Relaxed structures from a DFT study of Te on Si's site at the 30° Shockley partial in Si (Fd-3m)

They can include metastable forms and reference structures, such as a clean host or a free molecule. Learned potentials proposed many of the starting structures, and made any amorphous part.

The defect in the dipole's cell (Si575Te, charge +2), relaxed in r2SCAN:
576
Lattice="20.5541 -18.8822 0.9265 19.5229 18.8822 -0.7957 0 0 15.3992" pbc="T T T"
Si 11.996 9.022 -0.314
Si 27.566 9.83 -0.267
Si 16.499 5.887 -0.15
Si 25.376 6.68 -0.174
Si 25.361 9.029 -0.185
Si 14.235 9.803 -0.2
Si 14.265 12.17 -0.177
Si 16.548 3.532 -0.084
Si 23.214 3.538 -0.067
Si 23.167 5.89 -0.124
Si 18.723 6.668 -0.122
Si 18.707 9.024 -0.138
Si 20.929 9.808 -0.134
Si 20.94 12.164 -0.105
Si 16.505 12.95 -0.114
Si 23.158 12.951 -0.132
Si 23.194 15.307 -0.066
Si 21.009 2.742 -0.045
Si 16.565 15.308 -0.039
Si 18.805 16.106 -0.017
Si 12.379 -0.411 0.14
Si 18.908 -0.4 0.083
Si 14.55 0.389 0.068
Si 21.111 0.389 0.064
Si 27.68 0.491 0.178
Si 12.422 -2.777 0.265
Si 25.74 -2.77 0.279
Si 28.083 -6.68 0.417
Si 10.288 -6.032 0.434
Si 10.284 -3.724 0.435
Si 30.327 -5.885 0.522
Si 30.365 -3.495 0.52
Si 8.048 -6.721 0.554
Si 5.878 -2.772 0.67
Si 32.626 -2.724 0.838
Si 5.952 -0.392 0.848
Si 3.788 0.409 0.94
Si 39.557 -0.409 1.065
Si 37.368 0.399 1.119
Si 4.065 2.763 1.162
Si 6.333 3.526 1.244
Si 32.827 -0.381 1.281
Si 6.376 5.89 1.321
Si 33.122 3.615 1.429
Si 33.136 5.953 1.476
Si 8.626 6.64 1.521
Si 28.701 6.722 1.604
Si 28.689 9.062 1.626
Si 10.878 9.823 1.586
Si 9.186 -0.624 1.716
Si 10.949 2.693 1.681
Si 30.916 2.876 1.655
Si 13.136 5.876 1.683
Si 26.501 5.917 1.74
Si 15.359 9.026 1.738
Si 24.251 9.805 1.75
Si 13.173 3.514 1.763
Si 26.529 3.564 1.809
Si 19.839 5.883 1.811
Si 15.367 6.665 1.76
Si 22.055 6.668 1.802
Si 22.036 9.021 1.788
Si 17.59 9.808 1.784
Si 17.61 12.167 1.814
Si 24.254 12.153 1.775
Si 19.838 12.953 1.829
Si 17.675 2.744 1.864
Si 24.336 2.752 1.856
Si 19.891 3.529 1.87
Si 19.889 15.309 1.901
Si 22.114 16.107 1.883
Si 15.594 -0.4 2.042
Si 22.246 -0.407 1.987
Si 28.851 -0.399 2.012
Si 11.246 0.367 2.037
Si 17.799 0.392 2.006
Si 24.443 0.4 1.977
Si 17.966 -16.115 2.092
Si 20.192 -15.319 2.076
Si 20.24 -12.963 2.15
Si 20.17 -3.54 2.116
Si 15.724 -2.753 2.129
Si 22.387 -2.758 2.127
Si 15.825 -12.154 2.202
Si 22.47 -12.182 2.168
Si 15.821 -9.805 2.228
Si 22.483 -9.823 2.198
Si 18.038 -9.026 2.192
Si 24.716 -9.049 2.247
Si 18.012 -6.674 2.18
Si 24.701 -6.688 2.228
Si 13.571 -5.903 2.242
Si 20.229 -5.893 2.172
Si 13.526 -3.551 2.192
Si 26.892 -3.546 2.239
Si 11.388 -9.06 2.346
Si 26.933 -5.908 2.311
Si 9.169 -2.883 2.327
Si 29.114 -2.732 2.332
Si 30.906 0.618 2.265
Si 29.201 -9.861 2.408
Si 11.375 -6.722 2.369
Si 31.461 -6.679 2.483
Si 6.942 -5.953 2.498
Si 6.961 -3.615 2.545
Si 33.707 -5.915 2.666
Si 33.759 -3.551 2.748
Si 7.256 0.365 2.697
Si 36.023 -2.776 2.819
Si 2.72 -0.407 2.858
Si 0.53 0.399 2.909
Si 36.297 -0.421 3.035
Si 34.134 0.385 3.125
Si 7.477 2.704 3.152
Si 34.205 2.767 3.302
Si 32.03 6.724 3.42
Si 9.747 3.429 3.538
Si 29.791 3.727 3.536
Si 9.753 5.82 3.48
Si 29.79 6.035 3.539
Si 11.996 9.022 3.54
Si 11.988 6.642 3.582
Si 27.581 9.816 3.58
Si 14.316 2.735 3.729
Si 27.655 2.78 3.719
Si 16.493 5.883 3.701
Si 23.178 5.888 3.723
Si 18.718 6.666 3.728
Si 25.386 6.685 3.673
Si 18.706 9.023 3.712
Si 25.366 9.034 3.664
Si 14.233 9.807 3.652
Si 20.929 9.809 3.715
Si 14.259 12.176 3.678
Si 20.946 12.166 3.743
Si 16.499 12.951 3.742
Si 23.167 12.954 3.715
Si 21.019 2.743 3.803
Si 16.541 3.526 3.768
Si 23.224 3.535 3.781
Si 16.555 15.309 3.819
Si 23.215 15.311 3.779
Si 18.792 16.106 3.84
Si 18.947 -0.398 3.924
Si 25.518 -0.406 3.927
Si 21.148 0.392 3.91
Si 27.682 0.414 3.874
Si 21.277 -16.116 3.994
Si 16.888 -15.311 4.041
Si 23.519 -15.323 4.021
Si 19.052 -2.75 4.031
Si 12.225 -0.428 4.047
Si 14.438 0.386 3.95
Si 16.919 -12.955 4.108
Si 23.575 -12.965 4.096
Si 19.139 -12.172 4.083
Si 19.144 -9.815 4.114
Si 21.368 -9.036 4.119
Si 21.345 -6.68 4.106
Si 16.902 -5.891 4.106
Si 23.571 -5.904 4.137
Si 16.845 -3.54 4.054
Si 23.516 -3.548 4.073
Si 12.415 -2.774 4.123
Si 25.735 -2.753 4.12
Si 25.818 -12.193 4.162
Si 12.509 -9.828 4.241
Si 25.842 -9.826 4.186
Si 14.714 -9.025 4.162
Si 14.692 -6.677 4.155
Si 28.082 -9.05 4.304
Si 28.092 -6.67 4.26
Si 10.245 -5.911 4.291
Si 10.225 -3.551 4.299
Si 30.353 -3.464 4.31
Si 8.046 -6.72 4.404
Si 30.33 -5.853 4.359
Si 5.918 -2.791 4.512
Si 6.133 -0.43 4.635
Si 32.636 -2.737 4.66
Si 3.925 0.391 4.744
Si 30.945 0.614 4.723
Si 32.995 -0.406 5.019
Si 39.5 -0.409 4.953
Si 37.31 0.398 5.015
Si 4.083 2.754 5.002
Si 6.346 3.517 5.077
Si 33.139 3.621 5.244
Si 6.385 5.884 5.161
Si 33.144 5.958 5.319
Si 30.939 2.871 5.359
Si 8.631 6.64 5.366
Si 10.875 9.835 5.434
Si 10.921 2.679 5.546
Si 13.127 5.865 5.536
Si 28.693 6.736 5.496
Si 28.687 9.071 5.5
Si 13.157 3.498 5.618
Si 26.532 3.559 5.636
Si 26.498 5.911 5.592
Si 15.36 6.658 5.61
Si 22.057 6.668 5.647
Si 15.358 9.02 5.587
Si 22.036 9.02 5.636
Si 17.59 9.803 5.634
Si 24.249 9.804 5.598
Si 24.249 12.151 5.628
Si 29.001 -0.362 5.699
Si 17.68 2.745 5.71
Si 24.34 2.748 5.71
Si 19.894 3.53 5.717
Si 19.842 5.884 5.659
Si 17.614 12.162 5.661
Si 19.842 12.952 5.676
Si 19.897 15.309 5.744
Si 22.124 16.108 5.724
Si 15.629 -0.401 5.849
Si 17.824 0.394 5.829
Si 24.434 0.395 5.841
Si 20.187 -15.317 5.933
Si 22.24 -0.405 5.861
Si 17.96 -16.115 5.95
Si 20.237 -12.96 6.002
Si 22.467 -12.175 6.02
Si 15.83 -12.15 6.046
Si 22.485 -9.816 6.048
Si 18.039 -9.024 6.043
Si 18.012 -6.672 6.034
Si 20.229 -5.892 6.024
Si 13.533 -3.554 6.041
Si 20.17 -3.539 5.968
Si 15.73 -2.753 5.971
Si 22.385 -2.756 5.976
Si 11.089 0.348 5.987
Si 15.824 -9.802 6.078
Si 24.72 -9.039 6.098
Si 24.712 -6.676 6.075
Si 13.576 -5.905 6.084
Si 26.917 -3.519 6.071
Si 29.151 -2.695 6.147
Si 11.389 -9.061 6.17
Si 11.379 -6.725 6.17
Si 26.947 -5.887 6.152
Si 29.202 -9.86 6.254
Si 31.45 -6.664 6.324
Si 9.143 -2.872 6.304
Si 6.936 -5.956 6.352
Si 6.943 -3.62 6.423
Si 33.695 -5.906 6.521
Si 33.741 -3.539 6.6
Si 36.001 -2.768 6.676
Si 2.78 -0.405 6.655
Si 0.589 0.399 6.719
Si 7.09 0.393 6.651
Si 36.172 -0.405 6.925
Si 9.141 -0.621 6.961
Si 33.973 0.426 7.016
Si 7.448 2.722 7.022
Si 34.169 2.788 7.151
Si 29.844 3.572 7.348
Si 9.745 5.826 7.333
Si 32.034 6.727 7.264
Si 9.732 3.438 7.394
Si 29.831 5.929 7.373
Si 11.983 6.644 7.431
Si 11.995 9.024 7.383
Si 27.565 9.833 7.43
Si 27.661 2.779 7.547
Si 16.499 5.887 7.55
Si 25.375 6.684 7.516
Si 25.36 9.032 7.512
Si 14.234 9.805 7.499
Si 14.264 12.172 7.519
Si 27.84 0.432 7.616
Si 14.329 2.735 7.576
Si 16.548 3.532 7.616
Si 23.219 3.536 7.624
Si 23.169 5.889 7.574
Si 18.723 6.668 7.577
Si 18.707 9.024 7.563
Si 20.929 9.808 7.566
Si 20.94 12.164 7.595
Si 16.504 12.95 7.585
Si 23.159 12.951 7.568
Si 23.194 15.307 7.634
Si 25.634 -0.4 7.733
Si 21.013 2.742 7.654
Si 16.563 15.309 7.657
Si 18.805 16.106 7.683
Si 21.291 -16.116 7.837
Si 12.378 -0.41 7.84
Si 18.911 -0.398 7.785
Si 14.549 0.389 7.769
Si 21.116 0.389 7.764
Si 16.87 -15.312 7.893
Si 23.531 -15.325 7.861
Si 23.581 -12.966 7.939
Si 19.135 -12.172 7.935
Si 16.839 -3.536 7.906
Si 23.527 -3.54 7.916
Si 19.047 -2.75 7.881
Si 16.913 -12.955 7.958
Si 25.824 -12.198 8.006
Si 19.146 -9.815 7.963
Si 25.844 -9.829 8.032
Si 14.71 -9.028 8.012
Si 21.37 -9.033 7.969
Si 14.682 -6.679 8.007
Si 21.352 -6.676 7.954
Si 16.893 -5.889 7.957
Si 23.579 -5.898 7.982
Si 12.422 -2.777 7.965
Si 25.752 -2.749 7.952
Si 12.496 -9.81 8.09
Si 28.089 -6.668 8.104
Si 10.288 -6.031 8.133
Si 10.283 -3.724 8.135
Si 30.337 -3.451 8.149
Si 28.083 -9.049 8.151
Si 30.323 -5.844 8.209
Si 8.048 -6.719 8.253
Si 5.878 -2.773 8.37
Si 32.607 -2.727 8.522
Si 5.952 -0.392 8.548
Si 3.787 0.409 8.64
Si 39.559 -0.409 8.765
Si 37.371 0.4 8.812
Si 32.858 -0.386 8.942
Si 4.064 2.763 8.862
Si 6.333 3.527 8.943
Si 6.376 5.891 9.019
Si 33.131 3.624 9.115
Si 33.141 5.962 9.17
Si 8.626 6.642 9.22
Si 30.914 2.917 9.308
Si 28.699 6.735 9.295
Si 28.688 9.071 9.326
Si 10.876 9.83 9.281
Si 9.185 -0.624 9.416
Si 10.949 2.693 9.38
Si 13.136 5.877 9.381
Si 26.501 5.924 9.429
Si 15.359 9.027 9.437
Si 24.251 9.804 9.449
Si 13.172 3.514 9.463
Si 26.528 3.574 9.458
Si 19.84 5.883 9.511
Si 15.366 6.666 9.459
Si 22.055 6.668 9.499
Si 22.037 9.021 9.487
Si 17.59 9.808 9.484
Si 17.609 12.167 9.513
Si 24.254 12.152 9.475
Si 19.838 12.953 9.529
Si 28.861 -0.387 9.605
Si 24.474 0.4 9.633
Si 17.676 2.744 9.563
Si 24.341 2.753 9.551
Si 19.891 3.529 9.567
Si 19.889 15.31 9.601
Si 22.114 16.107 9.583
Si 15.594 -0.4 9.742
Si 22.268 -0.402 9.681
Si 11.245 0.367 9.737
Si 17.798 0.392 9.705
Si 17.969 -16.114 9.789
Si 20.195 -15.318 9.776
Si 20.242 -12.961 9.848
Si 20.175 -3.536 9.815
Si 15.724 -2.753 9.828
Si 22.394 -2.754 9.819
Si 30.922 0.643 9.833
Si 22.471 -12.18 9.867
Si 15.83 -12.149 9.899
Si 15.824 -9.801 9.926
Si 22.485 -9.82 9.896
Si 18.041 -9.023 9.891
Si 24.719 -9.045 9.945
Si 18.015 -6.671 9.879
Si 24.706 -6.683 9.923
Si 13.571 -5.902 9.941
Si 20.233 -5.89 9.87
Si 13.526 -3.55 9.891
Si 26.898 -3.538 9.913
Si 11.389 -9.056 10.043
Si 26.939 -5.901 10.001
Si 9.169 -2.883 10.027
Si 29.12 -2.716 10.003
Si 29.201 -9.858 10.103
Si 11.375 -6.72 10.069
Si 31.458 -6.67 10.16
Si 6.942 -5.954 10.198
Si 6.961 -3.616 10.245
Si 33.705 -5.914 10.361
Si 33.753 -3.549 10.428
Si 7.256 0.365 10.397
Si 36.019 -2.775 10.517
Si 2.718 -0.407 10.559
Si 0.528 0.399 10.61
Si 36.307 -0.421 10.733
Si 34.142 0.387 10.804
Si 7.477 2.704 10.851
Si 34.207 2.773 10.992
Si 32.036 6.731 11.115
Si 9.747 3.43 11.237
Si 29.802 3.75 11.209
Si 9.753 5.821 11.178
Si 29.791 6.056 11.231
Si 11.995 9.023 11.234
Si 11.988 6.643 11.279
Si 27.581 9.815 11.282
Si 27.603 0.509 11.354
Si 14.316 2.735 11.428
Si 27.646 2.856 11.4
Si 16.493 5.883 11.4
Si 23.177 5.89 11.422
Si 18.718 6.666 11.427
Si 25.386 6.683 11.368
Si 18.706 9.023 11.411
Si 25.367 9.033 11.364
Si 14.232 9.808 11.351
Si 20.929 9.809 11.415
Si 14.258 12.177 11.375
Si 20.946 12.166 11.442
Si 16.498 12.952 11.441
Si 23.167 12.953 11.416
Si 21.018 2.744 11.501
Si 16.541 3.526 11.467
Si 23.223 3.537 11.472
Si 16.552 15.311 11.518
Si 23.216 15.31 11.479
Si 18.791 16.106 11.539
Si 18.95 -0.397 11.62
Si 25.499 -0.412 11.623
Si 14.437 0.386 11.649
Si 21.153 0.392 11.598
Si 21.277 -16.116 11.694
Si 16.893 -15.31 11.738
Si 23.519 -15.323 11.721
Si 19.054 -2.749 11.728
Si 12.225 -0.428 11.747
Si 16.921 -12.953 11.806
Si 23.575 -12.965 11.795
Si 19.141 -12.17 11.782
Si 19.145 -9.813 11.813
Si 21.37 -9.034 11.818
Si 21.347 -6.678 11.804
Si 16.903 -5.89 11.805
Si 23.575 -5.903 11.833
Si 16.846 -3.538 11.753
Si 23.517 -3.545 11.77
Si 12.415 -2.773 11.822
Si 25.746 -2.759 11.799
Si 25.818 -12.193 11.861
Si 12.511 -9.821 11.939
Si 25.841 -9.827 11.883
Si 14.717 -9.022 11.861
Si 14.693 -6.675 11.854
Si 28.082 -9.053 12.002
Si 28.089 -6.673 11.952
Si 10.245 -5.911 11.991
Si 10.224 -3.551 11.999
Si 30.366 -3.481 11.971
Si 8.046 -6.721 12.106
Si 30.334 -5.874 12.054
Si 5.918 -2.791 12.212
Si 31.162 0.751 12.228
Si 6.132 -0.43 12.335
Si 32.643 -2.756 12.359
Si 3.925 0.391 12.444
Si 33.055 -0.438 12.727
Si 39.495 -0.408 12.655
Si 37.303 0.399 12.721
Si 4.083 2.754 12.702
Si 6.346 3.516 12.777
Si 33.157 3.635 12.942
Si 6.385 5.884 12.861
Si 33.148 5.971 13.018
Si 30.94 2.93 13.055
Si 8.63 6.639 13.065
Si 10.876 9.828 13.133
Si 10.921 2.679 13.245
Si 13.127 5.866 13.235
Si 28.697 6.729 13.201
Si 28.688 9.067 13.203
Si 13.157 3.499 13.317
Si 26.517 3.565 13.341
Si 26.496 5.918 13.295
Si 15.36 6.658 13.309
Si 22.057 6.668 13.346
Si 15.357 9.021 13.285
Si 22.036 9.02 13.335
Si 17.589 9.803 13.333
Si 24.25 9.802 13.299
Si 24.249 12.15 13.329
Te 29.035 -0.339 13.437
Si 17.68 2.745 13.409
Si 24.326 2.758 13.411
Si 19.894 3.53 13.415
Si 19.842 5.884 13.358
Si 17.614 12.162 13.36
Si 19.842 12.952 13.375
Si 19.897 15.309 13.443
Si 22.124 16.108 13.423
Si 15.629 -0.401 13.547
Si 17.825 0.393 13.525
Si 24.421 0.407 13.535
Si 20.186 -15.318 13.633
Si 22.231 -0.406 13.555
Si 17.958 -16.114 13.651
Si 20.236 -12.961 13.702
Si 22.466 -12.177 13.72
Si 15.836 -12.146 13.746
Si 22.483 -9.818 13.748
Si 18.041 -9.023 13.743
Si 18.012 -6.671 13.733
Si 20.229 -5.892 13.723
Si 13.532 -3.554 13.74
Si 20.169 -3.539 13.666
Si 15.73 -2.754 13.67
Si 22.385 -2.757 13.675
Si 11.089 0.348 13.687
Si 15.825 -9.799 13.777
Si 24.718 -9.046 13.797
Si 24.702 -6.684 13.775
Si 13.576 -5.906 13.784
Si 26.869 -3.546 13.778
Si 11.389 -9.062 13.871
Si 11.379 -6.726 13.87
Si 26.944 -5.916 13.856
Si 29.167 -2.949 13.889
Si 29.201 -9.861 13.954
Si 31.454 -6.673 14.025
Si 9.143 -2.872 14.004
Si 6.936 -5.956 14.053
Si 6.943 -3.62 14.124
Si 33.698 -5.911 14.222
Si 33.743 -3.544 14.309
Si 7.091 0.394 14.35
Si 36.002 -2.767 14.378
Si 2.78 -0.405 14.355
Si 0.587 0.399 14.419
Si 36.163 -0.402 14.634
Si 9.141 -0.621 14.66
Si 33.958 0.427 14.75
Si 7.448 2.722 14.721
Si 34.161 2.789 14.86
Si 9.745 5.826 15.033
Si 32.033 6.72 14.968
Si 9.732 3.438 15.093
Si 29.857 3.542 15.088
Si 29.832 5.91 15.078
Si 11.984 6.643 15.131
Si 14.329 2.735 15.275
Si 27.647 2.816 15.265
Si 21.29 -16.116 15.537
Si 25.543 -0.428 15.453
Si 16.866 -15.314 15.594
Si 23.531 -15.326 15.561
Si 23.58 -12.967 15.639
Si 19.134 -12.174 15.635
Si 16.837 -3.538 15.605
Si 23.512 -3.55 15.619
Si 19.045 -2.752 15.581
Si 16.91 -12.956 15.66
Si 25.823 -12.201 15.706
Si 19.143 -9.817 15.664
Si 25.841 -9.833 15.733
Si 14.708 -9.031 15.713
Si 21.368 -9.037 15.67
Si 14.681 -6.681 15.707
Si 21.347 -6.681 15.654
Si 16.892 -5.891 15.657
Si 23.574 -5.906 15.686
Si 12.493 -9.814 15.791
Si 28.082 -9.059 15.853
